Relaxed structures from a DFT study of an O vacancy holding one H in amorphous In-Ga-Zn oxide (In:Ga:Zn = 2:1:1)

They can include metastable forms and reference structures, such as a clean host or a free molecule. Learned potentials proposed many of the starting structures, and made any amorphous part.

A periodic cell (Ga18HIn36O98Zn18, charge -1), relaxed in HSE06:
171
Lattice="12.9428 0 0 0 12.9428 0 0 0 12.9428" pbc="T T T"
O 9.209 3.96 0.144
O 1.864 2.604 0.215
O 6.982 8.886 0.188
O 8.695 11.672 0.151
In 12.368 9.309 0.523
O 2.496 12.507 0.529
O 10.15 0.975 0.564
O 9.967 8.649 0.72
Zn 5.476 10.094 0.712
In 3.66 1.321 0.8
O 12.29 2.942 0.84
In 1.414 6.272 0.85
Zn 7.024 7.119 0.867
Zn 8.501 9.922 0.936
In 5.008 4.882 1.033
O 3.654 9.509 1.234
O 11.292 11.228 1.278
O 6.035 11.771 1.418
Ga 0.923 2.873 1.915
Ga 8.777 4.552 1.875
Zn 2.643 11.157 1.876
Zn 9.392 12.379 1.939
In 7.122 2.054 1.956
O 10.756 5.187 2.046
O 5.48 6.825 2.047
O 12.425 7.735 1.961
In 10.84 2.105 2.115
O 0.863 10.264 2.102
O 6.775 4.177 2.192
O 8.316 6.366 2.199
In 10.31 7.241 2.248
O 5.111 1.716 2.337
O 1.007 4.729 2.294
O 3.835 4.651 2.712
Ga 12.432 11.499 2.665
O 2.387 2.03 2.772
O 9.028 2.916 2.765
O 2.304 7.044 2.766
O 8.424 10.637 2.834
O 7.806 0.336 2.927
In 4.154 8.193 2.952
Ga 6.761 11.61 3.078
O 0.372 0.043 3.195
In 0.929 8.579 3.279
O 10.557 0.389 3.366
O 12.427 2.711 3.427
Zn 12.123 4.651 3.368
Ga 2.29 5.282 3.498
O 5.428 9.82 3.459
O 3.131 12.131 3.463
In 6.448 5.8 3.647
In 4.302 2.977 3.767
Ga 2.045 0.577 3.882
O 11.628 10.457 3.929
O 10.083 7.807 4.271
In 9.605 10.052 4.489
In 8.884 0.977 4.622
O 2.792 9.209 4.596
O 12.81 5.745 4.739
O 5.042 7.152 4.663
In 12.153 0.975 4.782
O 6.07 12.077 4.761
In 4.145 10.962 4.859
O 5.451 4.418 5.031
Zn 6.147 8.733 4.962
O 2.595 4.494 5.089
O 0.216 8.583 5.14
O 7.878 5.585 5.211
O 7.296 2.263 5.269
Zn 11.645 7.311 5.267
O 4.074 1.779 5.393
O 7.913 9.206 5.449
Zn 5.838 0.954 5.496
O 1.285 1.313 5.477
O 8.835 11.966 5.598
Zn 8.686 7.349 5.673
Ga 12.425 10.308 5.682
O 10.456 1.731 5.771
Ga 7.058 3.999 5.899
O 12.48 12.154 5.975
In 4.099 5.835 6.163
Ga 2.039 8.661 6.271
O 3.103 12.011 6.326
O 10.772 9.814 6.353
O 5.412 9.941 6.381
In 2.493 2.815 6.474
Ga 0.563 5.711 6.458
O 2.117 6.795 6.458
In 7.168 11.07 6.598
Zn 1.264 12.558 6.732
Zn 10.206 11.52 6.995
O 12.059 6.778 7.114
O 0.785 9.853 7.122
O 5.941 0.015 7.337
O 0.875 4.2 7.514
O 5.309 6.986 7.468
Ga 10.046 1.712 7.551
O 3.66 4.293 7.597
O 8.722 7.594 7.611
O 6.849 4.351 7.717
Ga 4.038 12.85 7.654
Ga 5.007 8.814 7.834
O 3.193 9.016 7.779
O 2.964 1.435 8.037
Zn 12.504 8.473 7.988
O 8.247 1.784 8.06
O 10.447 0.034 8.161
O 10.47 3.323 8.246
O 8.661 10.801 8.245
In 7.156 6.441 8.339
Zn 5.149 3.666 8.642
O 1.205 12.311 8.672
Ga 6.813 0.901 8.776
Zn 8.562 3.651 8.843
Zn 2.232 4.851 8.837
Zn 10.59 6.481 8.794
Ga 9.025 9.044 8.77
O 6.432 9.177 8.883
In 2.122 10.399 8.937
O 12.859 1.627 9.047
O 4.022 11.59 8.953
O 10.827 8.577 9.054
In 12.251 3.669 9.23
O 8.919 5.543 9.325
Ga 1.723 1.217 9.404
O 5.494 1.946 9.426
In 12.08 12.671 9.481
O 0.743 8.751 9.628
Zn 9.003 12.307 9.588
O 12.174 5.703 9.65
O 7.259 12.81 10.226
O 1.479 3.128 10.345
O 2.396 5.949 10.339
O 6.575 6.699 10.296
In 12.043 10.03 10.35
O 4.648 4.252 10.485
O 8.652 8.804 10.643
O 7.846 3.307 10.729
O 10.078 0.432 10.795
In 0.481 6.933 10.813
O 2.395 0.483 10.94
In 6.495 8.973 10.939
In 4.204 12.156 10.888
In 4.628 6.244 11.059
O 2.597 10.757 11.087
O 11.295 3.227 11.224
In 8.036 5.36 11.305
O 4.496 8.243 11.321
In 5.92 2.505 11.421
O 11.749 8.307 11.647
H 10.47 10.57 11.573
In 2.828 3.953 11.71
O 5.667 10.823 11.729
O 12.734 0.251 11.768
Ga 9.924 8.107 11.819
In 9.327 2.133 11.88
In 0.12 2.267 11.921
Ga 1.388 12.15 12
O 5.015 0.62 12.137
O 9.719 6.314 12.085
In 2.913 9.106 12.236
O 0.229 10.678 12.155
O 0.124 5.481 12.401
In 10.815 12.208 12.408
In 6.892 12.481 12.457
O 6.381 5.671 12.609
In 11.155 4.794 12.725
O 1.297 7.993 12.655
O 7.388 1.633 12.851
O 4.522 3.13 12.882
O 3.295 5.662 12.897

A periodic cell (Ga18HIn36O98Zn18, charge +1), relaxed in r2SCAN:
171
Lattice="12.9428 0 0 0 12.9428 0 0 0 12.9428" pbc="T T T"
O 8.842 11.581 0.01
O 1.883 2.633 0.25
O 9.192 3.898 0.214
O 6.984 8.867 0.18
O 10.157 0.982 0.564
In 12.415 9.311 0.575
O 2.432 12.517 0.557
Zn 5.482 10.085 0.708
In 3.654 1.31 0.804
O 12.298 2.966 0.858
In 1.365 6.321 0.914
Zn 7.041 7.112 0.899
O 10.039 8.685 0.856
Zn 8.483 9.91 0.923
In 4.978 4.896 1.057
O 3.662 9.539 1.268
O 11.23 11.266 1.39
O 6.114 11.747 1.361
In 7.106 2.017 1.908
Ga 8.736 4.521 1.94
Zn 2.622 11.181 1.914
Zn 9.413 12.347 1.92
Ga 0.947 2.872 1.953
O 12.489 7.666 1.973
In 10.837 2.125 2.121
O 10.756 5.121 2.109
O 5.477 6.841 2.052
O 0.833 10.268 2.113
O 6.755 4.142 2.204
O 8.325 6.355 2.216
O 5.11 1.659 2.343
O 1.029 4.727 2.321
In 10.341 7.179 2.29
Ga 12.419 11.524 2.748
O 2.397 2.028 2.826
O 9.007 2.866 2.84
O 3.878 4.686 2.806
O 2.325 7.057 2.806
O 8.394 10.614 2.786
O 7.827 0.299 2.865
In 4.174 8.214 2.982
Ga 6.739 11.599 3.068
In 0.946 8.584 3.331
O 0.437 12.938 3.326
O 10.599 0.396 3.367
O 12.455 2.709 3.439
Zn 12.153 4.641 3.397
Ga 2.293 5.295 3.545
O 5.472 9.838 3.496
O 3.183 12.14 3.478
In 6.352 5.75 3.661
In 4.316 2.941 3.768
Ga 2.128 0.59 4.001
O 11.633 10.449 4.014
O 10.118 7.813 4.28
In 9.576 10.062 4.412
In 8.867 1.083 4.536
O 2.775 9.226 4.623
O 12.851 5.768 4.723
O 5.055 7.171 4.703
In 12.164 1.015 4.795
O 6.073 12.102 4.764
In 4.139 10.964 4.905
Zn 6.191 8.731 5.009
O 5.388 4.383 5.108
O 7.881 5.464 5.099
O 2.494 4.54 5.175
O 0.198 8.571 5.194
O 3.961 1.678 5.344
O 7.228 2.262 5.26
Zn 11.652 7.26 5.286
Zn 5.789 0.965 5.501
Zn 8.664 7.178 5.479
O 7.973 9.187 5.509
O 8.858 12.009 5.468
O 1.242 1.292 5.571
O 10.436 1.711 5.794
Ga 12.427 10.265 5.76
Ga 7.028 3.987 5.945
O 12.347 12.137 6.088
In 4.099 5.837 6.22
Ga 2.049 8.678 6.306
Ga 0.64 5.673 6.427
O 10.672 9.877 6.386
O 5.422 9.964 6.402
O 3.009 11.971 6.384
In 2.475 2.814 6.518
O 2.134 6.822 6.521
In 7.172 11.163 6.552
Zn 10.368 11.91 6.688
Zn 1.181 12.603 6.844
O 12.098 6.735 7.115
O 0.747 9.834 7.188
O 5.901 0.028 7.341
O 8.937 7.458 7.382
O 5.308 7.003 7.501
Ga 9.982 1.806 7.565
O 0.87 4.201 7.556
O 3.659 4.269 7.643
O 6.86 4.462 7.741
Ga 9.523 9.195 7.701
Ga 4.009 12.823 7.675
O 3.18 9.04 7.814
Ga 4.995 8.835 7.851
O 8.182 1.877 8.017
O 2.917 1.387 8.053
Zn 12.658 8.289 8.076
O 8.668 10.799 8.093
O 10.388 0.112 8.192
O 10.41 3.427 8.242
In 7.207 6.687 8.394
Zn 5.205 3.725 8.664
Zn 10.542 6.491 8.75
Ga 6.81 0.928 8.771
Zn 8.5 3.764 8.828
O 6.5 9.035 8.848
O 1.043 12.29 8.786
Zn 2.244 4.842 8.88
O 12.854 1.711 9.002
O 10.774 8.609 8.967
In 2.099 10.423 8.974
O 3.982 11.564 8.993
In 12.223 3.745 9.194
O 5.482 1.966 9.429
O 8.887 5.654 9.381
Ga 1.704 1.285 9.452
Zn 9.009 12.196 9.515
In 11.98 12.833 9.568
O 12.127 5.779 9.672
O 0.71 8.792 9.698
H 9.224 8.978 10.118
O 7.302 12.782 10.172
O 1.521 3.162 10.344
In 11.958 10.023 10.282
O 2.386 5.959 10.374
O 6.648 6.793 10.4
O 4.689 4.293 10.504
O 7.867 3.312 10.718
O 10.111 0.3 10.81
In 0.486 6.922 10.863
In 6.508 8.988 10.923
In 4.171 12.162 10.93
O 2.409 0.517 10.959
O 8.783 8.975 10.984
In 4.672 6.279 11.093
O 11.272 3.237 11.213
O 4.467 8.292 11.235
O 2.475 10.781 11.173
In 5.921 2.508 11.429
In 8.035 5.346 11.359
O 11.711 8.389 11.65
O 12.762 0.376 11.696
In 2.852 4.006 11.739
O 5.67 10.813 11.708
In 9.344 2.118 11.852
In 0.159 2.388 11.926
Ga 1.352 12.201 12.005
Ga 9.972 8.02 12.05
O 5.039 0.607 12.162
O 9.715 6.262 12.232
O 12.855 10.877 12.19
In 2.943 9.097 12.272
O 0.116 5.479 12.431
In 6.971 12.443 12.394
In 10.966 12.257 12.488
O 6.371 5.665 12.643
O 1.25 8.066 12.68
O 7.42 1.59 12.807
In 11.152 4.738 12.809
O 4.525 3.137 12.904
O 3.281 5.728 12.939

A periodic cell (Ga18HIn36O98Zn18, charge +1), relaxed in HSE06:
171
Lattice="12.9428 0 0 0 12.9428 0 0 0 12.9428" pbc="T T T"
O 8.838 11.591 0.007
O 1.897 2.628 0.247
O 9.243 3.865 0.244
O 6.983 8.868 0.188
O 2.455 12.516 0.55
O 10.166 0.983 0.57
In 12.432 9.302 0.575
Zn 5.486 10.09 0.715
In 3.668 1.31 0.781
O 12.314 2.957 0.857
In 1.38 6.308 0.904
Zn 7.04 7.107 0.908
O 10.022 8.66 0.865
Zn 8.489 9.919 0.924
In 4.994 4.881 1.042
O 3.66 9.534 1.261
O 11.23 11.264 1.378
O 6.125 11.752 1.361
In 7.109 2.032 1.897
Ga 0.953 2.875 1.946
Ga 8.755 4.526 1.94
Zn 2.621 11.179 1.913
Zn 9.412 12.367 1.917
O 12.489 7.688 1.981
In 10.834 2.141 2.112
O 10.773 5.139 2.11
O 5.474 6.824 2.054
O 0.829 10.261 2.129
O 6.767 4.144 2.188
O 8.342 6.349 2.205
O 5.11 1.679 2.318
O 1.045 4.728 2.321
In 10.348 7.181 2.304
Ga 12.406 11.506 2.744
O 2.389 2.024 2.826
O 9.015 2.878 2.846
O 3.893 4.659 2.782
O 2.332 7.051 2.797
O 8.396 10.644 2.789
O 7.822 0.333 2.87
In 4.176 8.204 2.974
Ga 6.753 11.638 3.064
In 0.959 8.574 3.329
O 0.408 12.934 3.31
O 10.587 0.428 3.366
O 12.45 2.705 3.429
Zn 12.165 4.636 3.401
Ga 2.325 5.284 3.526
O 5.431 9.833 3.497
O 3.156 12.134 3.49
In 6.337 5.734 3.654
In 4.309 2.925 3.759
Ga 2.088 0.581 3.971
O 11.6 10.469 4.02
O 10.116 7.82 4.28
In 9.56 10.071 4.415
In 8.875 1.103 4.534
O 2.769 9.22 4.63
O 5.043 7.158 4.688
In 12.161 1.019 4.782
O 12.822 5.752 4.754
O 6.068 12.102 4.757
In 4.132 10.965 4.899
Zn 6.158 8.74 5.004
O 5.391 4.383 5.091
O 7.862 5.482 5.087
O 2.518 4.542 5.158
O 0.187 8.586 5.172
O 7.251 2.268 5.282
Zn 11.656 7.265 5.287
O 3.995 1.717 5.367
Zn 5.807 0.971 5.519
Zn 8.656 7.195 5.475
O 7.953 9.199 5.471
O 8.851 12.022 5.467
O 1.247 1.295 5.551
O 10.445 1.68 5.811
Ga 12.413 10.266 5.753
Ga 7.027 4 5.934
O 12.358 12.138 6.065
In 4.096 5.837 6.21
Ga 2.045 8.677 6.308
Ga 0.623 5.682 6.446
O 10.662 9.891 6.393
O 5.422 9.976 6.408
O 3.019 11.973 6.379
In 2.488 2.817 6.505
O 2.125 6.822 6.518
In 7.174 11.161 6.531
Zn 10.378 11.93 6.669
Zn 1.186 12.605 6.834
O 12.091 6.751 7.127
O 0.739 9.825 7.177
O 5.898 0.028 7.351
O 8.895 7.495 7.378
O 5.31 7.015 7.472
Ga 9.989 1.794 7.579
O 0.872 4.205 7.558
O 3.66 4.275 7.631
O 6.865 4.465 7.729
Ga 9.516 9.211 7.711
Ga 4.005 12.822 7.675
Ga 4.985 8.839 7.847
O 3.172 9.051 7.818
O 2.901 1.384 8.044
O 8.197 1.865 8.043
Zn 12.639 8.315 8.081
O 8.636 10.799 8.086
O 10.405 0.1 8.201
O 10.422 3.411 8.252
In 7.194 6.699 8.386
Zn 5.209 3.739 8.661
Ga 6.811 0.924 8.775
Zn 8.504 3.763 8.827
Zn 10.548 6.495 8.762
O 1.031 12.28 8.778
Zn 2.25 4.843 8.878
O 6.462 9.022 8.879
O 12.854 1.706 9.043
O 10.758 8.617 8.977
In 2.089 10.427 8.975
O 3.959 11.58 9.001
In 12.222 3.736 9.208
O 5.507 1.986 9.433
O 8.876 5.665 9.357
Ga 1.704 1.273 9.454
Zn 9.015 12.199 9.517
In 11.982 12.826 9.586
O 12.138 5.767 9.674
O 0.696 8.797 9.708
H 9.225 8.944 10.137
O 7.311 12.789 10.176
In 11.959 10.02 10.308
O 1.531 3.147 10.364
O 2.375 5.96 10.376
O 6.63 6.779 10.384
O 4.676 4.304 10.499
O 7.881 3.33 10.742
O 10.119 0.312 10.824
In 0.489 6.914 10.861
In 6.496 8.979 10.94
In 4.168 12.145 10.937
O 2.404 0.491 10.951
O 8.775 8.931 10.993
In 4.669 6.27 11.104
O 11.296 3.233 11.224
O 2.484 10.764 11.175
In 8.022 5.368 11.326
O 4.476 8.269 11.289
In 5.938 2.499 11.423
O 12.769 0.366 11.716
In 2.867 3.989 11.732
O 11.703 8.395 11.666
O 5.673 10.813 11.708
In 9.353 2.12 11.865
In 0.169 2.372 11.93
Ga 1.358 12.19 12.012
O 5.042 0.601 12.143
Ga 9.972 7.998 12.068
O 9.711 6.236 12.202
O 12.873 10.867 12.207
In 2.941 9.092 12.276
O 0.096 5.51 12.446
In 6.971 12.441 12.39
In 10.968 12.266 12.494
O 6.376 5.667 12.634
O 1.263 8.052 12.681
O 7.421 1.588 12.806
In 11.158 4.733 12.807
O 4.545 3.13 12.881
O 3.282 5.694 12.938

A periodic cell (Ga18HIn36O98Zn18, charge +1), relaxed in r2SCAN:
171
Lattice="12.9428 0 0 0 12.9428 0 0 0 12.9428" pbc="T T T"
O 8.809 11.585 0.005
O 9.14 3.972 0.148
O 1.836 2.671 0.204
O 6.984 8.875 0.18
In 12.349 9.296 0.519
O 2.441 12.532 0.494
O 10.125 0.985 0.589
O 9.983 8.676 0.731
In 3.629 1.362 0.844
Zn 5.49 10.072 0.755
O 12.236 2.986 0.868
In 1.342 6.329 0.891
Zn 7.022 7.119 0.88
Zn 8.485 9.916 0.948
In 4.957 4.929 1.101
O 3.664 9.51 1.275
O 11.196 11.238 1.354
O 6.115 11.743 1.402
Zn 2.64 11.179 1.844
Ga 0.898 2.895 1.932
Ga 8.73 4.54 1.907
O 12.44 7.694 1.947
Zn 9.402 12.325 1.946
In 7.093 2.033 1.993
O 0.84 10.291 2.017
O 10.725 5.171 2.065
O 5.49 6.853 2.077
In 10.821 2.102 2.163
O 6.748 4.18 2.224
O 8.297 6.372 2.22
In 10.293 7.237 2.249
O 0.969 4.743 2.281
O 5.087 1.709 2.39
O 2.385 2.033 2.729
Ga 12.421 11.524 2.671
O 8.997 2.901 2.797
O 3.751 4.707 2.762
O 2.28 7.073 2.784
O 8.445 10.607 2.834
O 7.828 0.29 2.91
In 4.15 8.185 3.007
Ga 6.771 11.569 3.1
O 0.381 0.061 3.171
In 0.93 8.635 3.26
O 10.581 0.355 3.383
Zn 12.109 4.666 3.36
O 3.14 12.122 3.447
O 12.429 2.725 3.452
O 5.483 9.835 3.456
Ga 2.163 5.324 3.579
In 6.476 5.821 3.684
Ga 2.061 0.584 3.847
In 4.276 3.027 3.797
O 11.694 10.429 3.938
O 10.119 7.785 4.283
In 9.647 10.036 4.502
In 8.876 0.947 4.619
O 2.814 9.219 4.601
O 0.062 5.741 4.658
O 5.072 7.171 4.714
In 12.161 0.961 4.798
O 6.091 12.081 4.787
In 4.166 10.959 4.863
Zn 6.213 8.731 4.951
O 5.466 4.416 5.061
O 2.607 4.462 5.118
O 0.26 8.557 5.14
O 7.916 5.551 5.244
Zn 11.706 7.277 5.208
O 7.285 2.227 5.283
O 1.296 1.347 5.432
O 4.055 1.757 5.4
Zn 5.809 0.949 5.518
O 7.965 9.177 5.488
O 8.88 11.938 5.602
Zn 8.727 7.308 5.688
Ga 12.489 10.301 5.685
O 10.45 1.716 5.771
Ga 7.079 3.965 5.912
O 12.595 12.145 6.017
In 4.128 5.803 6.183
Ga 2.071 8.626 6.27
Ga 0.602 5.683 6.446
O 10.837 9.81 6.375
O 5.432 9.914 6.38
O 3.116 11.942 6.379
In 2.495 2.805 6.485
O 2.153 6.763 6.486
In 7.183 11.07 6.602
Zn 1.38 12.717 6.718
O 12.056 6.709 7.042
Zn 10.235 11.497 7.019
O 0.791 9.767 7.154
O 5.918 12.911 7.381
Ga 10.006 1.677 7.534
O 0.874 4.193 7.545
O 5.327 6.921 7.534
O 3.656 4.24 7.637
O 8.771 7.514 7.632
O 6.854 4.29 7.742
Ga 4.055 12.746 7.724
Ga 5.08 8.763 7.824
O 3.25 8.93 7.785
Zn 12.444 8.411 7.917
O 2.774 1.242 7.983
O 8.22 1.73 8.085
H 0.335 11.32 8.066
O 10.465 0.017 8.182
O 10.428 3.286 8.24
O 8.678 10.808 8.236
In 7.183 6.372 8.367
O 0.863 11.914 8.635
Zn 5.17 3.648 8.665
Ga 6.777 0.881 8.816
Zn 2.256 4.919 8.828
Zn 10.509 6.482 8.778
Ga 8.95 9.03 8.751
O 6.55 9.157 8.84
Zn 8.54 3.599 8.868
O 12.913 1.661 9.001
O 10.786 8.545 8.997
O 3.952 11.499 9.042
In 2.205 10.193 9.055
In 12.206 3.721 9.167
O 5.398 1.889 9.437
O 8.913 5.475 9.383
Ga 1.765 1.51 9.506
O 12.119 5.745 9.626
O 0.66 8.762 9.638
Zn 8.974 12.24 9.611
In 11.952 12.881 9.658
O 1.531 3.202 10.345
O 6.657 6.754 10.343
In 11.913 9.993 10.252
O 7.255 12.794 10.264
O 2.37 5.967 10.363
O 4.666 4.268 10.493
O 7.794 3.252 10.732
O 8.697 8.932 10.67
O 2.303 0.372 10.802
O 10.082 0.368 10.827
In 0.443 6.932 10.81
In 6.521 9 10.929
In 4.127 12.116 10.988
In 4.71 6.264 11.078
O 11.249 3.254 11.198
O 4.47 8.287 11.156
O 2.463 10.702 11.212
In 8.025 5.304 11.366
In 5.864 2.492 11.453
O 11.668 8.376 11.622
O 12.73 0.394 11.734
In 2.825 4.081 11.76
Ga 9.861 8.092 11.849
O 5.636 10.807 11.756
In 9.28 2.126 11.908
In 0.097 2.417 11.952
Ga 1.303 12.162 11.997
O 9.689 6.319 12.143
O 12.807 10.88 12.147
O 4.962 0.622 12.18
In 2.971 9.01 12.298
O 0.114 5.467 12.388
In 10.912 12.26 12.491
In 6.921 12.457 12.45
O 6.337 5.675 12.632
O 1.217 8.063 12.649
In 11.119 4.802 12.764
O 7.362 1.601 12.875
O 4.483 3.177 12.922
O 3.29 5.804 12.927

A periodic cell (Ga18HIn36O98Zn18, charge +1), relaxed in HSE06:
171
Lattice="12.9428 0 0 0 12.9428 0 0 0 12.9428" pbc="T T T"
O 8.811 11.6 0.015
O 9.16 3.971 0.141
O 1.848 2.676 0.2
O 6.985 8.877 0.186
In 12.367 9.291 0.523
O 2.457 12.532 0.492
O 10.136 0.996 0.594
O 9.965 8.652 0.743
In 3.637 1.366 0.82
Zn 5.493 10.079 0.755
O 12.253 2.98 0.873
In 1.354 6.313 0.879
Zn 7.019 7.118 0.886
Zn 8.491 9.925 0.953
In 4.981 4.905 1.073
O 3.665 9.509 1.268
O 11.207 11.237 1.344
O 6.134 11.743 1.403
Zn 2.634 11.176 1.848
Ga 0.909 2.896 1.929
Ga 8.745 4.548 1.89
In 7.111 2.04 1.974
O 12.437 7.715 1.954
O 0.84 10.272 2.047
Zn 9.402 12.34 1.951
O 10.736 5.185 2.05
O 5.481 6.831 2.074
In 10.826 2.112 2.162
O 6.756 4.174 2.205
O 8.304 6.366 2.215
O 0.992 4.743 2.292
In 10.297 7.237 2.262
O 5.103 1.712 2.352
O 2.39 2.022 2.718
O 3.8 4.652 2.737
Ga 12.42 11.503 2.673
O 9.007 2.915 2.775
O 2.298 7.058 2.773
O 8.445 10.631 2.843
O 7.825 0.317 2.923
In 4.157 8.182 2.995
Ga 6.779 11.598 3.102
O 0.362 0.053 3.163
In 0.939 8.603 3.266
O 10.567 0.384 3.387
O 12.432 2.715 3.444
Zn 12.114 4.655 3.365
Ga 2.25 5.296 3.525
O 5.45 9.828 3.46
O 3.116 12.114 3.459
In 6.464 5.802 3.668
Ga 2.037 0.58 3.827
In 4.318 2.989 3.784
O 11.654 10.459 3.949
O 10.101 7.803 4.28
In 9.63 10.042 4.508
In 8.879 0.952 4.631
O 2.808 9.203 4.608
O 12.891 5.745 4.699
O 5.064 7.154 4.694
In 12.16 0.957 4.791
O 6.078 12.075 4.782
In 4.154 10.955 4.858
O 5.463 4.412 5.045
Zn 6.18 8.736 4.956
O 2.597 4.499 5.109
O 0.241 8.577 5.126
O 7.895 5.562 5.226
Zn 11.684 7.289 5.228
O 7.297 2.233 5.293
O 1.304 1.357 5.416
O 4.079 1.788 5.412
Zn 5.824 0.944 5.54
O 7.942 9.191 5.469
O 8.851 11.947 5.613
Zn 8.705 7.323 5.684
Ga 12.47 10.312 5.681
O 10.458 1.688 5.786
Ga 7.072 3.976 5.903
O 12.617 12.151 5.994
In 4.117 5.813 6.17
Ga 2.053 8.628 6.275
Ga 0.574 5.687 6.443
O 10.822 9.828 6.374
O 5.423 9.919 6.39
O 3.132 11.956 6.37
In 2.502 2.819 6.465
O 2.129 6.768 6.5
In 7.173 11.056 6.596
Zn 1.39 12.723 6.705
Zn 10.196 11.496 7.034
O 12.042 6.724 7.072
O 0.771 9.765 7.151
O 5.914 12.914 7.392
Ga 10.015 1.669 7.548
O 0.872 4.197 7.537
O 5.323 6.932 7.51
O 3.654 4.252 7.616
O 8.727 7.545 7.63
O 6.855 4.306 7.729
Ga 4.049 12.751 7.727
Ga 5.058 8.766 7.831
O 3.231 8.943 7.792
Zn 12.439 8.423 7.931
O 2.771 1.256 7.979
O 8.229 1.731 8.088
H 0.347 11.317 8.052
O 10.466 0.01 8.201
O 8.651 10.796 8.246
O 10.446 3.271 8.255
In 7.172 6.383 8.359
O 0.869 11.905 8.624
Zn 5.167 3.666 8.658
Ga 6.784 0.886 8.816
Zn 2.254 4.947 8.801
Zn 10.535 6.471 8.782
Ga 8.96 9.027 8.768
Zn 8.547 3.604 8.86
O 6.494 9.161 8.873
O 12.907 1.644 9.027
O 10.782 8.546 9.016
O 3.933 11.518 9.048
In 2.195 10.201 9.061
In 12.215 3.705 9.182
O 5.424 1.913 9.435
O 8.911 5.485 9.356
Ga 1.762 1.494 9.506
O 12.138 5.722 9.64
Zn 8.978 12.241 9.625
O 0.658 8.765 9.656
In 11.951 12.864 9.674
O 6.654 6.736 10.329
In 11.926 9.993 10.275
O 7.264 12.81 10.265
O 1.525 3.175 10.364
O 2.353 5.956 10.363
O 4.656 4.283 10.485
O 7.809 3.26 10.742
O 8.687 8.92 10.68
O 2.303 0.353 10.797
O 10.092 0.369 10.847
In 0.449 6.923 10.811
In 6.515 8.997 10.941
In 4.128 12.103 10.991
In 4.73 6.253 11.095
O 11.272 3.248 11.212
O 4.489 8.258 11.224
O 2.48 10.687 11.213
In 8.033 5.312 11.339
In 5.881 2.479 11.441
O 11.662 8.396 11.641
O 12.736 0.387 11.75
In 2.834 4.07 11.736
O 5.644 10.813 11.755
In 9.289 2.128 11.915
Ga 9.86 8.089 11.86
In 0.105 2.402 11.964
Ga 1.312 12.157 12.002
O 9.696 6.309 12.105
O 4.968 0.614 12.163
O 12.833 10.873 12.166
In 2.969 9.006 12.303
O 0.094 5.496 12.404
In 6.924 12.454 12.448
In 10.92 12.274 12.506
O 6.354 5.673 12.621
O 1.232 8.048 12.654
In 11.12 4.803 12.755
O 7.37 1.595 12.867
O 4.499 3.167 12.888
O 3.289 5.763 12.928
